Relaxed structures from a DFT study of interstitial C at the Σ11 (113)[1-10] symmetric tilt grain boundary in fluorite CoSi2

They can include metastable forms and reference structures, such as a clean host or a free molecule. Learned potentials proposed many of the starting structures, and made any amorphous part.

A periodic cell (CCo60Si120), relaxed in r2SCAN with the first 26 atoms held:
181
Lattice="9.3966 6.233 0 -5.638 6.233 0 0 0 24.167" pbc="T T T"
Si -1.751 3.025 0.036
Si 1.753 2.995 0.038
Si 3.632 9.229 0.038
Si 0.128 9.258 0.036
Si -3.774 4.719 1.103
Si 3.744 4.719 1.103
Si 0.012 4.784 1.135
Si 1.891 11.017 1.135
Si -1.89 6.442 1.382
Si 5.627 6.442 1.382
Si 0.009 0.153 1.489
Si 1.889 6.386 1.489
Si 1.903 6.186 22.574
Si 3.783 12.419 22.574
Si -1.891 6.326 22.694
Si 5.626 6.326 22.694
Co -0.003 2.228 22.853
Co 1.876 8.461 22.853
Si -3.765 4.527 23.04
Si 3.752 4.527 23.04
Si -0.001 4.692 23.037
Si 1.878 10.925 23.037
Co -3.831 6.83 24.094
Co 3.687 6.83 24.094
Co 0.06 6.886 24.142
Co 7.578 6.886 24.142
Co -1.873 4.11 2.028
Co 5.644 4.109 2.027
Co 1.869 4.045 2.05
Co 3.75 10.279 2.05
Si 1.881 1.767 2.283
Si -0.001 8.033 2.281
Si 3.762 8 2.284
Si 7.515 8.033 2.281
Si -0.013 3.492 3.284
Si 3.767 3.489 3.266
Si 1.867 9.723 3.281
Si 5.648 9.725 3.268
Co -1.876 7.443 3.445
Co -0.004 1.216 3.478
Co 1.877 7.448 3.477
Co 5.642 7.445 3.451
Si -1.878 5.204 4.045
Si 1.873 5.195 4.039
Si 5.639 5.204 4.045
Si 3.76 11.429 4.039
Si -3.754 6.884 4.715
Si -0.007 6.895 4.735
Si 3.763 6.882 4.715
Si 7.512 6.895 4.738
Co -3.755 4.634 5.24
Co -0.007 4.641 5.25
Co 3.756 4.631 5.235
Co 1.879 10.871 5.244
Si -0.004 2.335 5.546
Si -1.876 8.559 5.534
Si 1.87 8.566 5.544
Si 5.643 8.564 5.537
Si -1.883 4.07 6.435
Si 1.874 4.059 6.412
Si 5.634 4.06 6.413
Si 3.762 10.293 6.411
Co 1.881 1.755 6.715
Co 3.753 7.987 6.718
Co -0.007 8.001 6.753
Co 7.518 8.006 6.758
Si -3.755 5.746 7.229
Si -0.004 5.747 7.237
Si 3.74 5.741 7.218
Si 7.534 5.748 7.218
Si 0.007 1.202 7.942
Si -1.888 7.43 7.947
Si 1.876 7.429 7.941
Si 5.631 7.444 7.917
Co -1.883 5.195 8.501
Co 1.857 5.179 8.484
Co 5.635 5.185 8.47
Co 3.781 11.419 8.481
Si -1.884 2.912 8.732
Si 1.88 2.861 8.665
Si -0.012 9.125 8.727
Si 3.765 9.102 8.665
Si 3.793 4.584 9.585
Si 1.852 10.835 9.558
Si -3.685 4.618 9.69
Si -0.071 4.632 9.675
Co 0.028 2.345 9.992
Co -1.909 8.522 10.001
Co 5.612 8.527 10.008
Co 1.9 8.578 9.983
Si 5.664 6.251 10.393
Si -0.037 0.062 10.479
Si 1.866 6.291 10.483
Si -1.869 6.159 10.604
Co 1.88 4.011 10.76
Co 3.759 10.245 10.76
Si 1.874 1.554 10.949
Si 3.74 7.816 10.956
Si 0.002 7.965 10.951
Si 7.535 7.981 10.954
C 5.645 5.417 12.02
Co 3.647 5.513 12.044
Co 7.642 5.607 12.012
Co 0.067 5.664 12.009
Si 3.639 3.191 12.123
Si 0.131 3.264 12.123
Co -3.814 5.605 12.06
Si 1.943 9.493 12.12
Si 5.51 9.482 12.121
Si 1.865 1.468 13.218
Si 3.73 7.71 13.216
Si 0.012 7.769 13.188
Si 7.546 7.771 13.192
Si -1.869 6.04 13.469
Si 1.874 6.088 13.582
Si 3.746 12.323 13.585
Si 5.646 6.118 13.702
Co 0.01 2.208 14.141
Co -1.887 8.369 14.123
Co 1.885 8.436 14.141
Co 5.629 8.384 14.119
Si 3.732 4.427 14.449
Si -3.754 4.462 14.38
Si -0.006 4.486 14.383
Si 1.911 10.69 14.47
Si -1.888 2.767 15.367
Si 1.888 2.755 15.385
Si -0.012 8.977 15.377
Si 3.769 9 15.383
Co -1.883 5.043 15.544
Co 1.863 5.036 15.593
Co 5.635 5.022 15.593
Co 3.786 11.278 15.599
Si 0.007 1.063 16.143
Si -1.881 7.283 16.148
Si 1.876 7.289 16.142
Si 5.637 7.294 16.172
Si -0.014 5.602 16.823
Si 7.523 5.603 16.841
Si -3.741 5.596 16.85
Si 3.754 5.588 16.86
Co 7.52 7.857 17.343
Co 1.887 1.618 17.358
Co -0.004 7.847 17.351
Co 3.756 7.85 17.352
Si -1.884 3.928 17.64
Si 1.88 3.918 17.657
Si 5.633 3.913 17.667
Si 3.769 10.152 17.658
Si 0.003 2.192 18.523
Si -1.876 8.418 18.541
Si 1.877 8.423 18.526
Si 5.641 8.422 18.535
Co -0.004 4.501 18.822
Co 1.883 10.732 18.829
Co -3.752 4.484 18.863
Co 3.757 4.481 18.869
Si -3.765 6.741 19.345
Si 0.007 6.743 19.345
Si 3.751 6.739 19.343
Si 7.526 6.743 19.339
Si 1.871 5.054 20.046
Si 5.645 5.056 20.049
Si 3.758 11.288 20.046
Si -1.872 5.055 20.051
Co 0 1.07 20.595
Co -1.877 7.29 20.599
Co 1.88 7.301 20.597
Co 5.641 7.291 20.593
Si 3.763 3.345 20.836
Si -0.008 3.386 20.767
Si 1.874 9.616 20.77
Si 5.645 9.58 20.833
Si 1.951 1.624 21.771
Si -0.079 7.879 21.788
Si 3.832 7.857 21.77
Si 7.438 7.878 21.788
Co 1.849 3.908 22.086
Co -1.854 3.959 22.1
Co 5.663 3.96 22.099
Co 3.73 10.141 22.086

A periodic cell (CCo60Si120), relaxed in r2SCAN with the first 26 atoms held:
181
Lattice="9.3966 6.233 0 -5.638 6.233 0 0 0 24.167" pbc="T T T"
Si -1.751 3.025 0.036
Si 1.753 2.995 0.038
Si 3.632 9.229 0.038
Si 0.128 9.258 0.036
Si -3.774 4.719 1.103
Si 3.744 4.719 1.103
Si 0.012 4.784 1.135
Si 1.891 11.017 1.135
Si -1.89 6.442 1.382
Si 5.627 6.442 1.382
Si 0.009 0.153 1.489
Si 1.889 6.386 1.489
Si 1.903 6.186 22.574
Si 3.783 12.419 22.574
Si -1.891 6.326 22.694
Si 5.626 6.326 22.694
Co -0.003 2.228 22.853
Co 1.876 8.461 22.853
Si -3.765 4.527 23.04
Si 3.752 4.527 23.04
Si -0.001 4.692 23.037
Si 1.878 10.925 23.037
Co -3.831 6.83 24.094
Co 3.687 6.83 24.094
Co 0.06 6.886 24.142
Co 7.578 6.886 24.142
Co -1.873 4.109 2.028
Co 5.644 4.109 2.028
Co 1.869 4.046 2.051
Co 3.749 10.278 2.05
Si 1.881 1.767 2.284
Si -0.002 8.033 2.283
Si 3.76 7.999 2.285
Si 7.513 8.033 2.283
Si -0.014 3.491 3.284
Si 3.766 3.489 3.268
Si 1.866 9.722 3.282
Si 5.647 9.721 3.267
Co -1.877 7.442 3.445
Co -0.005 1.215 3.478
Co 1.876 7.447 3.478
Co 5.639 7.442 3.453
Si -1.879 5.202 4.046
Si 1.873 5.195 4.042
Si 5.638 5.201 4.046
Si 3.758 11.427 4.039
Si -3.755 6.882 4.715
Si -0.009 6.895 4.739
Si 3.76 6.882 4.722
Si 7.51 6.892 4.736
Co -3.755 4.63 5.237
Co 3.756 4.63 5.24
Co 1.878 10.867 5.246
Co -0.008 4.639 5.252
Si -0.007 2.333 5.545
Si -1.877 8.557 5.534
Si 1.865 8.562 5.548
Si 5.638 8.559 5.54
Si -1.884 4.063 6.434
Si 1.872 4.063 6.417
Si 5.633 4.061 6.421
Si 3.763 10.287 6.411
Co 1.879 1.755 6.713
Co 3.747 7.987 6.726
Co -0.012 7.999 6.757
Co 7.515 7.999 6.754
Si -3.753 5.746 7.221
Si -0.011 5.747 7.241
Si 3.741 5.742 7.224
Si 7.534 5.744 7.218
Si 0.005 1.202 7.942
Si 5.628 7.431 7.923
Si -1.896 7.423 7.95
Si 1.869 7.444 7.965
Co -1.896 5.182 8.502
Co 1.856 5.193 8.486
Co 5.638 5.184 8.482
Co 3.795 11.413 8.475
Si -1.892 2.895 8.733
Si 1.878 2.87 8.66
Si -0.028 9.125 8.729
Si 3.76 9.092 8.682
Si 1.878 10.849 9.538
Si 3.786 4.579 9.581
Si -3.692 4.583 9.696
Si -0.073 4.644 9.669
Co 0.036 2.37 9.978
Co -1.93 8.522 9.999
Co 5.607 8.486 10.01
Co 1.865 8.62 10.015
Si -0.003 0.07 10.454
Si 5.651 6.167 10.478
Si 1.866 6.31 10.49
Si -1.893 6.146 10.602
Co 1.878 4.036 10.766
Co 3.767 10.227 10.757
Si -0.033 7.921 10.931
Si 7.542 7.977 10.946
Si 1.864 1.559 10.954
Si 3.728 7.815 10.97
C 5.793 5.097 12.042
Co 0.054 5.673 12.003
Co 7.76 5.812 11.975
Si 3.584 3.188 12.128
Si 0.094 3.269 12.117
Co 3.67 5.533 12.066
Co -3.805 5.58 12.063
Si 5.542 9.451 12.118
Si 1.424 9.764 12.086
Si 1.859 1.466 13.221
Si 3.729 7.72 13.216
Si -0.007 7.767 13.184
Si 7.551 7.794 13.2
Si -1.879 6.039 13.473
Si 1.869 6.117 13.566
Si 5.618 6.059 13.644
Si 3.762 12.341 13.595
Co 5.635 8.349 14.124
Co -1.896 8.374 14.124
Co 1.852 8.483 14.113
Co 0.016 2.231 14.152
Si -3.747 4.44 14.374
Si 3.733 4.437 14.447
Si 0.001 4.504 14.377
Si 1.945 10.698 14.504
Si -1.89 2.76 15.373
Si 1.89 2.772 15.387
Si -0.029 8.985 15.379
Si 3.763 9.002 15.364
Co -1.882 5.038 15.545
Co 5.651 5.028 15.593
Co 1.869 5.058 15.583
Co 3.811 11.283 15.605
Si 0.01 1.07 16.144
Si -1.881 7.283 16.145
Si 1.874 7.312 16.114
Si 5.642 7.289 16.173
Si -0.01 5.607 16.821
Si 7.534 5.606 16.848
Si -3.73 5.603 16.858
Si 3.759 5.595 16.853
Co -0.004 7.851 17.348
Co 3.753 7.856 17.341
Co 1.891 1.627 17.357
Co 7.523 7.856 17.351
Si -1.881 3.929 17.642
Si 1.882 3.93 17.652
Si 5.636 3.919 17.665
Si 3.775 10.153 17.659
Si 0.007 2.195 18.525
Si -1.872 8.422 18.541
Si 1.877 8.424 18.522
Si 5.64 8.423 18.532
Co -0.002 4.504 18.821
Co 1.888 10.731 18.831
Co -3.748 4.486 18.866
Co 3.759 4.486 18.864
Si -3.763 6.744 19.343
Si 0.009 6.747 19.341
Si 3.751 6.743 19.337
Si 7.528 6.743 19.343
Si 1.874 5.056 20.044
Si 5.647 5.057 20.047
Si 3.761 11.289 20.047
Si -1.869 5.058 20.051
Co 0.002 1.071 20.596
Co -1.876 7.292 20.599
Co 1.882 7.302 20.596
Co 5.64 7.292 20.591
Si 3.764 3.348 20.833
Si -0.006 3.387 20.766
Si 1.874 9.616 20.77
Si 5.646 9.58 20.833
Si 1.952 1.625 21.772
Si -0.078 7.88 21.786
Si 3.832 7.857 21.769
Si 7.438 7.879 21.787
Co 1.849 3.909 22.085
Co -1.854 3.959 22.1
Co 5.662 3.961 22.099
Co 3.731 10.141 22.086

A periodic cell (CCo60Si120), relaxed in r2SCAN with the first 26 atoms held:
181
Lattice="9.3966 6.233 0 -5.638 6.233 0 0 0 24.167" pbc="T T T"
Si -1.751 3.025 0.036
Si 1.753 2.995 0.038
Si 3.632 9.229 0.038
Si 0.128 9.258 0.036
Si -3.774 4.719 1.103
Si 3.744 4.719 1.103
Si 0.012 4.784 1.135
Si 1.891 11.017 1.135
Si -1.89 6.442 1.382
Si 5.627 6.442 1.382
Si 0.009 0.153 1.489
Si 1.889 6.386 1.489
Si 1.903 6.186 22.574
Si 3.783 12.419 22.574
Si -1.891 6.326 22.694
Si 5.626 6.326 22.694
Co -0.003 2.228 22.853
Co 1.876 8.461 22.853
Si -3.765 4.527 23.04
Si 3.752 4.527 23.04
Si -0.001 4.692 23.037
Si 1.878 10.925 23.037
Co -3.831 6.83 24.094
Co 3.687 6.83 24.094
Co 0.06 6.886 24.142
Co 7.578 6.886 24.142
Co -1.872 4.109 2.027
Co 5.644 4.109 2.028
Co 1.872 4.045 2.052
Co 3.748 10.277 2.05
Si 1.885 1.767 2.285
Si 0.002 8.033 2.284
Si 3.762 7.999 2.284
Si 7.517 8.033 2.283
Si -0.01 3.49 3.283
Si 3.771 3.491 3.272
Si 1.867 9.721 3.283
Si 5.647 9.718 3.264
Co 5.642 7.44 3.446
Co -0.001 1.214 3.476
Co -1.87 7.443 3.451
Co 1.881 7.446 3.482
Si -1.874 5.202 4.045
Si 1.885 5.192 4.043
Si 5.64 5.201 4.048
Si 3.754 11.427 4.039
Si -3.751 6.878 4.71
Si -0.001 6.893 4.742
Si 3.769 6.883 4.723
Si 7.512 6.892 4.735
Co -3.759 4.626 5.231
Co 3.768 4.632 5.248
Co 1.873 10.868 5.248
Co 0.004 4.637 5.25
Si -0.005 2.331 5.541
Si -1.863 8.56 5.539
Si 5.646 8.554 5.537
Si 1.888 8.563 5.552
Si -1.88 4.06 6.415
Si 1.889 4.058 6.417
Si 5.64 4.064 6.445
Si 3.753 10.282 6.406
Co 1.882 1.752 6.708
Co 3.774 7.981 6.73
Co 0.013 8.002 6.762
Co 7.514 7.998 6.751
Si -3.775 5.744 7.203
Si 0.026 5.743 7.23
Si 3.774 5.74 7.242
Si 7.505 5.745 7.232
Si 0.005 1.197 7.931
Si -1.879 7.437 7.918
Si 1.897 7.421 7.95
Si 5.643 7.433 7.98
Co -1.886 5.194 8.472
Co 1.919 5.171 8.498
Co 5.641 5.189 8.518
Co 3.725 11.409 8.464
Si -1.871 2.899 8.716
Si 1.906 2.854 8.662
Si 0.005 9.127 8.749
Si 3.766 9.091 8.68
Si -3.752 4.584 9.518
Si -0.02 4.61 9.563
Si 3.85 4.592 9.708
Si 1.814 10.843 9.69
Co 0.032 2.358 9.961
Co -1.891 8.485 10.017
Co 1.919 8.554 10.002
Co 5.654 8.581 10.021
Si -0.026 0.066 10.447
Si -1.866 6.152 10.473
Si 1.892 6.279 10.509
Si 5.654 6.179 10.607
Co 1.89 3.986 10.764
Co 3.768 10.25 10.754
Si 1.863 1.573 10.93
Si 7.555 7.929 10.928
Si 3.799 7.829 10.973
Si 0.021 7.911 10.955
C -2.038 5.088 12.036
Co 0.097 5.59 12.013
Co 7.578 5.667 12.011
Co -4.032 5.759 12.028
Si 0.134 3.233 12.13
Si 3.658 3.221 12.118
Co 3.712 5.579 12.062
Si 2.018 9.488 12.121
Si 6.076 9.748 12.08
Si 1.842 1.503 13.23
Si 0.018 7.73 13.192
Si 3.764 7.742 13.213
Si 7.544 7.78 13.185
Si 5.649 6.082 13.475
Si -1.875 6.051 13.638
Si 1.89 6.092 13.571
Si 3.721 12.35 13.617
Co -1.887 8.349 14.11
Co 1.883 8.428 14.141
Co 5.665 8.445 14.094
Co 0.001 2.224 14.161
Si 3.762 4.448 14.365
Si 1.857 10.713 14.377
Si -3.831 4.451 14.494
Si 0.024 4.477 14.463
Si -1.883 2.766 15.387
Si 1.9 2.763 15.389
Si -0.013 8.997 15.355
Si 3.769 9.001 15.37
Co 5.622 5.051 15.534
Co -1.903 5.042 15.594
Co 1.906 5.04 15.59
Co 3.71 11.279 15.613
Si 1.883 7.293 16.14
Si 5.636 7.302 16.108
Si -0.01 1.067 16.151
Si -1.886 7.297 16.173
Si 0.002 5.607 16.834
Si 3.772 5.602 16.842
Si 7.479 5.612 16.831
Si -3.777 5.597 16.872
Co 0.001 7.861 17.342
Co 3.769 7.856 17.341
Co 1.872 1.622 17.36
Co 7.504 7.855 17.351
Si 5.628 3.932 17.632
Si -1.891 3.924 17.666
Si 1.887 3.924 17.657
Si 3.75 10.153 17.662
Si -0.01 2.194 18.528
Si -1.878 8.425 18.535
Si 1.884 8.427 18.517
Si 5.635 8.42 18.539
Co -0.001 4.502 18.825
Co 1.867 10.735 18.824
Co -3.767 4.482 18.873
Co 3.763 4.489 18.858
Si -3.77 6.741 19.347
Si 0.007 6.747 19.337
Si 3.751 6.746 19.337
Si 7.519 6.746 19.341
Si -1.876 5.058 20.05
Si 1.876 5.056 20.043
Si 3.744 11.289 20.047
Si 5.64 5.057 20.05
Co -0.004 1.07 20.597
Co -1.877 7.293 20.593
Co 1.88 7.304 20.592
Co 5.637 7.291 20.599
Si -0.007 3.386 20.768
Si 3.765 3.35 20.83
Si 1.869 9.618 20.767
Si 5.641 9.578 20.837
Si 1.951 1.625 21.77
Si -0.08 7.88 21.786
Si 3.829 7.857 21.77
Si 7.436 7.88 21.788
Co 1.851 3.909 22.084
Co -1.854 3.961 22.1
Co 5.662 3.96 22.1
Co 3.728 10.142 22.086

A slab (CCo60Si120, net moment 1.9 μB), relaxed in r2SCAN with the first 26 atoms held:
181
Lattice="9.3966 6.233 0 -5.638 6.233 0 0 0 36.9" pbc="T T F"
Si 1.898 6.158 16.86
Si 3.777 12.391 16.86
Si -1.894 6.297 16.988
Si 5.623 6.297 16.988
Co -0.006 2.196 17.152
Co 1.874 8.429 17.152
Si -3.769 4.502 17.34
Si 3.748 4.502 17.34
Si -0.004 4.662 17.339
Si 1.875 10.895 17.339
Co -3.834 6.801 18.39
Co 3.683 6.801 18.39
Co 0.057 6.857 18.439
Co 7.574 6.857 18.439
Si -1.757 2.994 18.504
Si 1.75 2.966 18.503
Si 0.123 9.226 18.504
Si 3.63 9.199 18.503
Si -3.775 4.689 19.567
Si 3.742 4.689 19.567
Si 0.009 4.753 19.599
Si 1.889 10.986 19.599
Si -1.894 6.41 19.857
Si 5.624 6.41 19.857
Si 0.006 0.122 19.954
Si 1.886 6.355 19.954
Si -0.025 3.27 6.504
Si 1.466 9.721 6.521
Co 0.017 5.552 6.82
Co 7.454 5.654 6.842
Si 0.025 7.826 7.188
Si 7.6 7.947 7.219
Si 1.736 1.705 7.285
C 3.69 5.83 7.379
Si 3.778 7.717 7.355
Si -1.797 6.128 7.981
Si 5.546 6.099 7.962
Si 1.896 6.152 7.99
Si 9.374 6.228 7.956
Co -1.915 8.357 8.287
Co 1.912 8.447 8.349
Co 5.641 8.403 8.317
Co -0.028 2.224 8.626
Si -3.759 4.389 8.736
Si 3.745 4.427 8.711
Si 0.024 4.46 8.772
Si 1.875 10.708 8.777
Si -0.023 8.952 9.543
Si -1.949 2.729 9.635
Si 1.922 2.742 9.616
Si 3.767 8.959 9.623
Co -1.907 5.02 9.93
Co 3.783 11.227 9.912
Co 1.882 5 9.974
Co 5.616 4.976 9.954
Si -1.884 7.291 10.346
Si 5.625 7.259 10.346
Si 1.881 7.279 10.369
Si -0.018 0.988 10.463
Si -0.019 5.583 11.138
Si 7.504 5.565 11.132
Si -3.762 5.566 11.165
Si 3.756 5.568 11.171
Co 1.893 1.587 11.614
Co -0.011 7.83 11.572
Co 3.761 7.825 11.604
Co 7.479 7.805 11.625
Si -1.896 3.868 11.964
Si 1.894 3.868 11.984
Si 5.628 3.87 11.973
Si 3.764 10.109 11.95
Si -0.011 2.158 12.8
Si -1.873 8.395 12.81
Si 1.87 8.394 12.786
Si 5.622 8.391 12.826
Co -0.009 4.463 13.118
Co 1.884 10.696 13.125
Co 3.761 4.447 13.186
Co -3.765 4.453 13.171
Si -3.766 6.713 13.621
Si 0.003 6.719 13.594
Si 3.75 6.713 13.609
Si 7.515 6.71 13.631
Si -1.879 5.023 14.346
Si 1.865 5.026 14.338
Si 5.646 5.025 14.346
Si 3.75 11.258 14.346
Co -0.004 1.046 14.877
Co -1.876 7.262 14.873
Co 1.871 7.279 14.872
Co 5.633 7.262 14.888
Si 3.764 3.31 15.139
Si -0.012 3.355 15.063
Si 5.639 9.549 15.131
Si 1.871 9.585 15.063
Si 1.949 1.594 16.057
Si -0.082 7.849 16.076
Si 3.823 7.827 16.059
Si 7.434 7.851 16.077
Co -1.856 3.93 16.398
Co 1.846 3.879 16.38
Co 5.66 3.929 16.4
Co 3.725 10.112 16.384
Co 1.868 4.016 20.518
Co -1.876 4.078 20.499
Co 5.641 4.078 20.499
Co 3.749 10.249 20.518
Si 1.879 1.738 20.759
Si -0.006 8 20.758
Si 3.758 7.971 20.758
Si 7.512 8 20.758
Si -0.013 3.454 21.746
Si 3.764 3.46 21.744
Si 1.867 9.687 21.745
Si 5.643 9.693 21.745
Co -0.003 1.181 21.949
Co -1.882 7.415 21.931
Co 1.876 7.414 21.949
Co 5.636 7.415 21.93
Si -1.887 5.171 22.52
Si 1.877 5.164 22.509
Si 5.63 5.171 22.52
Si 3.756 11.397 22.509
Si -3.757 6.849 23.203
Si 3.76 6.849 23.203
Si -0.006 6.862 23.221
Si 7.511 6.862 23.221
Co -3.765 4.594 23.724
Co -0.001 4.602 23.704
Co 3.752 4.594 23.724
Co 1.878 10.835 23.704
Si -0.01 2.302 24.013
Si -1.891 8.522 24.029
Si 1.87 8.535 24.013
Si 5.626 8.522 24.03
Si -1.874 4.028 24.89
Si 1.869 4.01 24.887
Si 5.643 4.028 24.89
Si 3.748 10.243 24.887
Co 1.844 1.705 25.224
Co 3.723 7.938 25.224
Co 0.012 7.977 25.238
Co 7.529 7.977 25.239
Si -3.77 5.706 25.711
Si 0.033 5.729 25.675
Si 3.748 5.706 25.711
Si 7.55 5.729 25.675
Si -1.886 7.408 26.417
Si 5.631 7.408 26.418
Si -0.024 1.168 26.505
Si 1.856 7.401 26.505
Co 1.842 5.126 26.947
Co -1.815 5.178 26.904
Co 5.703 5.178 26.904
Co 3.721 11.359 26.946
Si 1.808 2.825 27.176
Si -1.876 2.876 27.232
Si 0.004 9.109 27.232
Si 3.688 9.058 27.175
Si -3.681 4.613 28.012
Si 3.837 4.613 28.012
Si -0.068 4.552 28.167
Si 1.812 10.784 28.167
Co -1.944 8.6 28.337
Co 5.573 8.6 28.337
Co -0.042 2.3 28.575
Co 1.837 8.533 28.575
Si 0.011 0.061 28.933
Si -1.862 6.331 28.938
Si 1.89 6.294 28.933
Si 5.656 6.332 28.938
Co 1.913 3.968 29.229
Co 3.792 10.201 29.23
Si 1.911 1.695 29.65
Si -0.124 8.047 29.569
Si 7.394 8.047 29.569
Si 3.791 7.928 29.65
Co -3.761 5.688 29.965
Co 3.756 5.688 29.963
Si 3.923 3.506 30.415
Si 5.802 9.738 30.415

A slab (CCo60Si120, net moment 0.3 μB), relaxed in r2SCAN with the first 26 atoms held:
181
Lattice="9.3966 6.233 0 -5.638 6.233 0 0 0 36.9" pbc="T T F"
Si 1.898 6.158 16.86
Si 3.777 12.391 16.86
Si -1.894 6.297 16.988
Si 5.623 6.297 16.988
Co -0.006 2.196 17.152
Co 1.874 8.429 17.152
Si -3.769 4.502 17.34
Si 3.748 4.502 17.34
Si -0.004 4.662 17.339
Si 1.875 10.895 17.339
Co -3.834 6.801 18.39
Co 3.683 6.801 18.39
Co 0.057 6.857 18.439
Co 7.574 6.857 18.439
Si -1.757 2.994 18.504
Si 1.75 2.966 18.503
Si 0.123 9.226 18.504
Si 3.63 9.199 18.503
Si -3.775 4.689 19.567
Si 3.742 4.689 19.567
Si 0.009 4.753 19.599
Si 1.889 10.986 19.599
Si -1.894 6.41 19.857
Si 5.624 6.41 19.857
Si 0.006 0.122 19.954
Si 1.886 6.355 19.954
Si -0.046 3.308 6.503
Si 1.834 9.541 6.502
Co 0.043 5.592 6.836
Co 7.56 5.593 6.836
Si 0.107 7.9 7.226
Si 7.625 7.9 7.226
Si 1.733 1.738 7.259
Si 3.613 7.971 7.258
Si -1.783 6.137 7.972
Si 5.734 6.137 7.972
Si -5.604 6.227 7.971
Si 1.913 6.227 7.971
Co -1.922 8.365 8.243
Co 5.595 8.365 8.243
Co -0.018 2.237 8.615
Co 1.861 8.47 8.614
Si -3.781 4.382 8.699
Si 3.736 4.382 8.699
Si 0.026 4.478 8.771
Si 1.905 10.71 8.771
Si -1.976 2.723 9.588
Si 1.93 2.734 9.624
Si -0.096 8.956 9.588
Si 3.809 8.967 9.623
Co -1.923 5.004 9.905
Co 1.917 5.004 9.946
Co 5.594 5.003 9.905
Co 3.797 11.236 9.946
Si -1.897 7.276 10.334
Si 5.621 7.275 10.334
Si -0.006 0.995 10.457
Si 1.873 7.229 10.457
Si -0.017 5.571 11.121
Si 7.501 5.571 11.12
Si -3.75 5.572 11.176
Si 3.768 5.572 11.176
Co 1.9 1.593 11.616
Co -0.039 7.819 11.599
Co 3.779 7.826 11.616
Co 7.478 7.818 11.598
Si -1.896 3.873 11.955
Si 1.89 3.88 11.966
Si 5.621 3.873 11.955
Si 3.769 10.113 11.966
Si -0.014 2.16 12.794
Si -1.883 8.397 12.834
Si 1.866 8.393 12.794
Si 5.634 8.397 12.834
Co -0.008 4.466 13.11
Co 1.871 10.7 13.11
Co -3.758 4.452 13.177
Co 3.759 4.452 13.177
Si -3.767 6.714 13.621
Si 0 6.715 13.613
Si 3.751 6.714 13.621
Si 7.517 6.715 13.613
Si -1.875 5.024 14.346
Si 1.865 5.026 14.338
Si 5.642 5.024 14.346
Si 3.744 11.259 14.338
Co -0.007 1.048 14.874
Co -1.88 7.261 14.885
Co 1.872 7.281 14.874
Co 5.637 7.261 14.885
Si 3.762 3.315 15.136
Si -0.011 3.357 15.059
Si 5.642 9.548 15.136
Si 1.868 9.59 15.059
Si 1.945 1.595 16.057
Si 3.825 7.828 16.057
Si -0.081 7.85 16.076
Si 7.436 7.85 16.075
Co -1.856 3.929 16.399
Co 1.845 3.88 16.38
Co 5.661 3.929 16.4
Co 3.724 10.113 16.381
Co 1.869 4.015 20.516
Co -1.876 4.08 20.499
Co 5.641 4.077 20.496
Co 3.748 10.249 20.518
Si 1.881 1.737 20.76
Si -0.008 7.999 20.757
Si 3.753 7.972 20.762
Si 7.516 8.001 20.76
Si -0.012 3.452 21.747
Si 3.765 3.456 21.742
Si 1.865 9.687 21.747
Si 5.645 9.695 21.743
Co -1.881 7.413 21.932
Co 5.637 7.415 21.925
Co 0.002 1.179 21.954
Co 1.867 7.413 21.953
Si -1.884 5.171 22.524
Si 1.875 5.163 22.509
Si 5.63 5.171 22.515
Si 3.756 11.395 22.511
Si 3.758 6.845 23.19
Si -3.754 6.855 23.219
Si -0.012 6.865 23.236
Si 7.512 6.86 23.213
Co -3.759 4.596 23.724
Co 0.001 4.602 23.703
Co 3.756 4.591 23.713
Co 1.87 10.833 23.708
Si 0.002 2.303 24.021
Si -1.894 8.522 24.035
Si 1.851 8.533 24.021
Si 5.63 8.524 24.017
Si -1.869 4.035 24.896
Si 1.874 4.014 24.889
Si 5.635 4.027 24.897
Si 3.75 10.245 24.872
Co 1.861 1.72 25.249
Co 3.724 7.938 25.198
Co 7.531 7.976 25.226
Co -0.016 7.982 25.265
Si -3.753 5.716 25.707
Si 0.036 5.729 25.672
Si 3.745 5.705 25.697
Si 7.544 5.729 25.677
Si 5.632 7.398 26.391
Si -0.021 1.163 26.488
Si -1.894 7.448 26.508
Si 1.858 7.399 26.475
Co 1.854 5.131 26.928
Co -1.799 5.202 26.921
Co 5.689 5.166 26.919
Co 3.733 11.363 26.927
Si 3.705 9.061 27.133
Si 1.82 2.819 27.216
Si -1.866 2.882 27.218
Si -0.032 9.099 27.268
Si -3.68 4.603 27.983
Si 3.83 4.627 28.022
Si 1.825 10.777 28.122
Si -0.052 4.534 28.158
Co 5.577 8.605 28.29
Co -0.046 2.261 28.546
Co 1.867 8.532 28.518
Co -1.961 8.617 28.527
Si 1.932 6.31 28.924
Si 5.685 6.369 28.892
Si -1.871 6.291 28.981
Si 9.355 6.252 28.951
Co 1.927 4.052 29.204
Co 3.778 10.167 29.193
Si 7.398 8.028 29.545
Si 3.804 7.929 29.644
Si -0.035 7.972 29.563
Si 1.792 1.538 29.705
Co -3.79 5.573 29.945
Co 3.845 5.713 29.972
Si 5.785 9.644 30.411
C 2.72 2.837 30.46
Si 4.34 3.58 30.572
